Relaxed structures: CaFCl

Biaxial strain was applied to CaFCl in the (11-20) plane. Positive strain is tensile. Indices refer to the conventional cell of the ordered crystal (P63/mmc). The atoms and the rest of the lattice relaxed, so that the only stress is the imposed one.

CaFCl (P63/mmc), relaxed in PBE (our DFT code):
{"group": "P6_3/mmc", "cell": {"a": 3.926, "c": 8.414}, "sites": [["Ca", "2d", "1/3", "2/3", 0.75], ["Cl", "2a", 0, 0, 0], ["F", "2c", "1/3", "2/3", 0.25]]}

CaFCl (P63/mmc), relaxed in PBE+D3(BJ) (CP2K):
{"group": "P6_3/mmc", "cell": {"a": 3.931, "c": 8.167}, "sites": [["Ca", "2d", "1/3", "2/3", 0.75], ["Cl", "2a", 0, 0, 0], ["F", "2c", "1/3", "2/3", 0.25]]}

CaFCl (P63/mmc), -1% biaxial strain in the (11-20) plane, relaxed in PBE (our DFT code):
{"group": "Cmcm", "cell": {"a": 3.965, "b": 6.732, "c": 8.329}, "sites": [["Ca", "4c", 0, 0.3275, 0.25], ["Cl", "4a", 0, 0, 0], ["F", "4c", 0, 0.3369, 0.75]]}

CaFCl (P63/mmc), +1% biaxial strain in the (11-20) plane, relaxed in PBE (our DFT code):
{"group": "Cmcm", "cell": {"a": 3.886, "b": 6.868, "c": 8.498}, "sites": [["Ca", "4c", 0, 0.3404, 0.75], ["Cl", "4a", 0, 0, 0], ["F", "4c", 0, 0.3288, 0.25]]}

CaFCl (P63/mmc), +2% biaxial strain in the (11-20) plane, relaxed in PBE (our DFT code):
{"group": "Cmcm", "cell": {"a": 3.846, "b": 6.936, "c": 8.582}, "sites": [["Ca", "4c", 0, 0.3486, 0.75], ["Cl", "4a", 0, 0, 0], ["F", "4c", 0, 0.3235, 0.25]]}

CaFCl (P63/mmc), +2% biaxial strain in the (11-20) plane, relaxed in r2SCAN (our DFT code):
{"group": "Cmcm", "cell": {"a": 3.822, "b": 6.877, "c": 8.425}, "sites": [["Ca", "4c", 0, 0.3446, 0.75], ["Cl", "4a", 0, 0, 0], ["F", "4c", 0, 0.3267, 0.25]]}

CaFCl (P63/mmc), +2% biaxial strain in the (11-20) plane, relaxed in PBE+D3(BJ) (CP2K):
{"group": "Cmcm", "cell": {"a": 3.859, "b": 6.944, "c": 8.33}, "sites": [["Ca", "4c", 0, 0.3439, 0.75], ["Cl", "4a", 0, 0, 0], ["F", "4c", 0, 0.3271, 0.25]]}

CaFCl (P63/mmc), +2% biaxial strain in the (11-20) plane, other dimensions held, relaxed in PBE (our DFT code):
{"group": "Cmcm", "cell": {"a": 3.926, "b": 6.936, "c": 8.582}, "sites": [["Ca", "4c", 0, 0.3411, 0.75], ["Cl", "4a", 0, 0, 0], ["F", "4c", 0, 0.3281, 0.25]]}

CaFCl (P63/mmc), +2% biaxial strain in the (11-20) plane, other dimensions held, relaxed in PBE+D3(BJ) (CP2K):
{"group": "Cmcm", "cell": {"a": 3.931, "b": 6.944, "c": 8.33}, "sites": [["Ca", "4c", 0, 0.3388, 0.75], ["Cl", "4a", 0, 0, 0], ["F", "4c", 0, 0.33, 0.25]]}
